Relaxed structures from a DFT study of Al in place of Hf paired with a vacancy of O at the 180° domain wall on (100) in polar orthorhombic (Pca21) HfO2

They can include metastable forms and reference structures, such as a clean host or a free molecule. Learned potentials proposed many of the starting structures, and made any amorphous part.

The defect with the wall at one place (AlHf63O127, charge +1), relaxed in r2SCAN+rVV10:
191
Lattice="5.0433 5.0175 0 -5.0433 5.0175 0 -0.0796 -0.0986 41.7542" pbc="T T T"
Hf -4.942 4.934 0.159
Hf 0.102 4.934 0.159
O -2.793 5.781 0.606
O 2.25 5.781 0.606
O -1.243 3.408 1.253
O -1.243 8.425 1.253
O 1.277 3.597 1.361
O 1.277 8.615 1.361
O -0.477 0.789 1.942
O -0.477 5.806 1.942
Hf -2.409 4.89 2.423
Hf 2.634 4.89 2.423
Hf 0.061 2.567 2.763
Hf 0.061 7.585 2.763
O -3.093 6.622 3.242
O 1.95 6.623 3.242
O -1.181 3.94 3.849
O 3.863 3.94 3.849
O -3.708 3.927 3.982
O 1.335 3.927 3.981
O -0.607 1.586 4.528
O -0.607 6.604 4.527
Hf -2.452 2.558 5.024
Hf -2.452 7.576 5.024
Hf 0.068 4.887 5.371
Hf 0.068 9.904 5.372
O -3.139 5.871 5.89
O 1.904 5.871 5.889
O -1.2 3.519 6.443
O -1.2 8.537 6.443
O 1.322 3.52 6.602
O 1.322 8.539 6.604
O -0.626 0.85 7.144
O -0.626 5.867 7.144
Hf -2.463 4.894 7.638
Hf 2.58 4.894 7.638
Hf 0.051 2.562 7.979
Hf 0.051 7.579 7.981
O -3.162 6.591 8.517
O 1.885 6.593 8.516
O -1.214 3.925 9.054
O 3.83 3.927 9.054
O -3.735 3.928 9.227
O 1.308 3.93 9.221
O -0.645 1.581 9.762
O -0.645 6.596 9.76
Hf -2.478 2.553 10.252
Hf 2.564 2.555 10.252
Hf 0.036 4.887 10.592
Hf 0.038 9.909 10.594
O -3.176 5.878 11.142
O 1.861 5.878 11.139
O -1.227 3.527 11.667
O -1.226 8.546 11.665
O 1.292 3.512 11.842
O 1.296 8.544 11.852
O -0.663 0.855 12.383
O -0.665 5.876 12.379
Hf -2.489 4.894 12.868
Hf 2.549 4.895 12.866
Hf 0.019 2.559 13.21
Hf 0.027 7.584 13.203
O -3.212 6.568 13.78
O 1.853 6.592 13.763
O -1.244 3.912 14.275
O 3.805 3.92 14.271
O 1.28 3.935 14.445
O -3.767 3.923 14.503
O -0.677 1.57 15.038
O -0.691 6.589 14.985
Hf -2.51 2.542 15.502
Hf 2.546 2.556 15.466
Hf 0.002 4.905 15.798
Hf 0.024 9.9 15.854
O 1.795 5.902 16.397
O -3.23 5.908 16.468
O -1.247 3.545 16.869
O -1.232 8.55 16.853
O 1.296 3.527 17.009
O 1.283 8.559 17.162
O -0.732 5.833 17.64
O -0.723 0.849 17.733
Hf 2.519 4.884 18.134
Hf -2.517 4.87 18.175
Hf 0.082 2.588 18.288
Hf -0.021 7.556 18.473
O 1.832 6.576 19.049
O -3.392 6.478 19.098
O 3.65 3.723 19.398
O -1.297 3.552 19.535
O 1.207 3.893 19.607
O -3.945 3.902 19.874
O -0.743 6.433 20.201
Hf -2.508 7.517 20.726
Hf 2.365 7.555 20.821
Hf 0.024 4.788 21.063
Al -4.658 4.653 21.417
O 1.884 5.75 21.54
O -3.055 5.703 21.657
O -1.308 3.507 22.103
O -1.203 8.536 22.079
O 1.246 3.318 22.197
O -0.501 0.869 22.332
O 1.245 8.368 22.363
O -0.318 5.657 22.899
Hf 2.612 4.816 23.241
Hf -2.36 4.873 23.404
Hf -0.104 2.477 23.61
Hf -0.118 7.512 23.716
O 2.923 6.629 24.103
O -2.146 6.741 24.106
O 1.277 4.029 24.704
O -1.218 3.809 24.845
O 3.809 3.905 24.817
O -3.752 4.05 24.762
O 0.538 1.577 25.304
O 0.546 6.644 25.419
Hf -2.591 2.548 25.931
Hf 2.436 2.595 25.927
Hf -0.029 4.875 26.268
Hf -0.025 9.894 26.28
O -1.923 5.848 26.691
O 3.133 5.847 26.736
O 1.187 3.496 27.316
O 1.2 8.509 27.337
O -1.32 8.539 27.443
O -1.319 3.53 27.452
O 0.637 0.867 27.975
O 0.622 5.858 27.998
Hf -2.577 4.889 28.525
Hf 2.464 4.889 28.537
Hf -0.069 2.559 28.885
Hf -0.062 7.572 28.88
O -1.905 6.601 29.354
O 3.139 6.599 29.363
O -3.849 3.942 29.916
O 1.193 3.934 29.915
O -1.328 3.926 30.071
O 3.716 3.925 30.068
O 0.615 1.577 30.608
O 0.616 6.598 30.611
Hf -2.595 2.565 31.149
Hf 2.448 2.562 31.145
Hf -0.075 4.894 31.491
Hf -0.075 9.91 31.49
O -1.916 5.868 31.981
O 3.128 5.869 31.981
O 1.181 3.518 32.527
O 1.18 8.536 32.53
O -1.341 3.524 32.688
O -1.341 8.54 32.686
O 0.602 0.855 33.23
O 0.601 5.872 33.231
Hf -2.606 4.89 33.76
Hf 2.437 4.889 33.758
Hf -0.091 2.558 34.103
Hf -0.091 7.575 34.103
O -1.931 6.602 34.6
O 3.113 6.602 34.6
O -3.876 3.932 35.145
O 1.167 3.931 35.144
O -1.354 3.933 35.301
O 3.689 3.933 35.3
O 0.584 1.581 35.857
O 0.583 6.599 35.857
Hf -2.622 2.564 36.368
Hf 2.421 2.564 36.368
Hf -0.102 4.892 36.716
Hf -0.102 9.91 36.716
O -1.947 5.865 37.218
O 3.096 5.865 37.218
O 1.154 3.524 37.764
O 1.154 8.542 37.765
O -1.373 3.51 37.895
O -1.373 8.528 37.895
O 0.539 0.828 38.503
O 0.539 5.845 38.503
Hf -2.615 4.884 38.976
Hf 2.428 4.884 38.976
Hf -0.144 2.561 39.317
Hf -0.144 7.579 39.317
O -2.076 6.662 39.803
O 2.967 6.662 39.803
O -3.831 3.855 40.384
O 1.212 3.855 40.384
O -1.312 4.043 40.492
O 3.732 4.043 40.492
O 0.241 1.671 41.139
O 0.241 6.689 41.139
Hf -2.656 2.518 41.581
Hf 2.388 2.517 41.581

The defect with the wall at one place (AlHf63O127, charge +1), relaxed in r2SCAN+rVV10:
191
Lattice="5.0433 5.0175 0 -5.0433 5.0175 0 -0.0796 -0.0986 41.7542" pbc="T T T"
Hf -4.937 4.933 0.157
Hf 0.106 4.933 0.157
O -2.783 5.784 0.602
O 2.26 5.784 0.602
O -1.233 3.413 1.25
O -1.233 8.431 1.25
O 1.287 3.601 1.357
O 1.287 8.618 1.357
O -0.465 0.795 1.94
O -0.465 5.812 1.94
Hf -2.398 4.899 2.421
Hf 2.645 4.899 2.421
Hf 0.074 2.575 2.76
Hf 0.074 7.592 2.76
O -3.078 6.633 3.24
O 1.965 6.634 3.24
O -1.165 3.953 3.844
O 3.878 3.953 3.845
O -3.693 3.939 3.977
O 1.35 3.939 3.976
O -0.591 1.6 4.525
O -0.591 6.617 4.525
Hf -2.434 2.575 5.02
Hf -2.434 7.593 5.02
Hf 0.087 4.902 5.367
Hf 0.087 9.92 5.367
O -3.12 5.888 5.886
O 1.923 5.888 5.885
O -1.179 3.538 6.438
O -1.179 8.555 6.439
O 1.344 3.539 6.597
O 1.344 8.558 6.599
O -0.602 0.87 7.14
O -0.602 5.888 7.14
Hf -2.44 4.917 7.634
Hf 2.603 4.916 7.633
Hf 0.075 2.583 7.974
Hf 0.076 7.6 7.976
O -3.135 6.617 8.513
O 1.912 6.619 8.511
O -1.186 3.952 9.048
O 3.858 3.954 9.048
O -3.708 3.955 9.22
O 1.335 3.957 9.214
O -0.617 1.609 9.757
O -0.617 6.625 9.755
Hf -2.447 2.585 10.246
Hf 2.595 2.586 10.245
Hf -4.973 4.921 10.587
Hf 0.068 4.917 10.585
O -3.146 5.91 11.136
O 1.891 5.91 11.134
O -1.194 3.56 11.659
O -1.193 8.579 11.658
O 1.326 3.546 11.835
O 1.331 8.579 11.847
O -0.629 0.891 12.376
O -0.63 5.911 12.371
Hf -2.453 4.932 12.861
Hf 2.584 4.932 12.859
Hf 0.056 2.594 13.202
Hf 0.063 7.62 13.196
O -3.174 6.608 13.771
O 1.89 6.63 13.759
O -1.204 3.951 14.262
O 3.846 3.963 14.263
O 1.321 3.974 14.438
O -3.728 3.961 14.501
O -0.639 1.611 15.032
O -0.656 6.631 14.972
Hf -2.467 2.587 15.497
Hf 2.588 2.603 15.458
Hf -4.977 4.926 15.849
Hf 0.045 4.95 15.784
O -3.19 5.956 16.449
O 1.834 5.95 16.392
O -1.188 8.598 16.845
O -1.201 3.595 16.852
O 1.336 3.577 17.011
O 1.329 8.619 17.177
O -0.684 5.891 17.61
O -0.694 0.902 17.732
Hf 2.552 4.935 18.132
Hf -2.459 4.947 18.162
Hf 0.115 2.641 18.283
Hf 0.017 7.612 18.469
O -3.353 6.531 19.071
O 1.868 6.617 19.058
O 3.667 3.761 19.382
O -1.286 3.616 19.506
O 1.224 3.923 19.637
O -3.965 3.922 19.925
O -0.74 6.433 20.153
Hf -2.449 7.545 20.733
Hf -2.642 2.618 20.809
Hf 0.056 4.843 21.08
Al -4.674 4.695 21.483
O -3.116 5.784 21.62
O 1.859 5.857 21.576
O -1.166 3.437 22.082
O -1.068 8.502 22.056
O 1.387 3.476 22.25
O 1.381 8.52 22.416
O -0.548 0.841 22.563
O -0.558 5.795 22.866
Hf 2.672 4.83 23.28
Hf -2.364 4.867 23.421
Hf 0.131 2.492 23.665
Hf 0.12 7.491 23.742
O -3.06 6.583 24.169
O 2.018 6.555 24.152
O -1.122 3.835 24.735
O -1.137 8.886 24.702
O 1.379 3.899 24.82
O -3.656 3.88 24.898
O -0.46 1.526 25.422
O -0.468 6.583 25.523
Hf -2.398 2.486 25.958
Hf -2.416 7.536 25.966
Hf -4.884 4.811 26.299
Hf 0.179 4.808 26.288
O -2.793 5.689 26.661
O 2.271 5.663 26.66
O 1.275 3.263 27.403
O -1.238 3.594 27.386
O 1.283 8.276 27.421
O -1.244 8.613 27.396
O 0.258 0.675 28.137
O 0.284 5.678 28.145
Hf -2.631 4.828 28.558
Hf 2.414 4.836 28.57
Hf -0.087 2.512 28.9
Hf -0.082 7.521 28.895
O -2.043 6.612 29.291
O 3 6.618 29.295
O -3.864 3.931 29.963
O 1.181 3.925 29.963
O -1.343 3.877 30.065
O 3.701 3.873 30.067
O 0.551 1.579 30.647
O 0.553 6.597 30.649
Hf -2.625 2.54 31.155
Hf 2.42 2.536 31.153
Hf -0.097 4.859 31.497
Hf -0.097 9.876 31.496
O -1.955 5.826 31.958
O 3.087 5.827 31.957
O 1.165 3.486 32.547
O 1.164 8.504 32.549
O -1.359 3.496 32.686
O -1.359 8.513 32.686
O 0.573 0.822 33.239
O 0.572 5.839 33.24
Hf -2.623 4.867 33.761
Hf 2.42 4.867 33.76
Hf -0.103 2.536 34.106
Hf -0.103 7.554 34.106
O -1.951 6.585 34.593
O 3.093 6.585 34.592
O -3.886 3.916 35.152
O 1.157 3.915 35.151
O -1.364 3.914 35.298
O 3.68 3.914 35.299
O 0.571 1.568 35.859
O 0.571 6.585 35.859
Hf -2.631 2.549 36.368
Hf 2.413 2.549 36.369
Hf -0.108 4.875 36.717
Hf -0.108 9.893 36.717
O -1.954 5.851 37.213
O 3.089 5.851 37.213
O 1.152 3.511 37.767
O 1.152 8.529 37.767
O -1.377 3.498 37.894
O -1.377 8.515 37.894
O 0.535 0.816 38.502
O 0.534 5.834 38.502
Hf -2.616 4.877 38.975
Hf 2.427 4.877 38.975
Hf -0.143 2.553 39.316
Hf -0.143 7.571 39.316
O -2.077 6.656 39.8
O 2.966 6.656 39.8
O -3.829 3.852 40.384
O 1.214 3.852 40.384
O -1.309 4.038 40.489
O 3.735 4.038 40.489
O 0.242 1.669 41.138
O 0.242 6.686 41.138
Hf -2.647 2.52 41.579
Hf 2.396 2.519 41.579
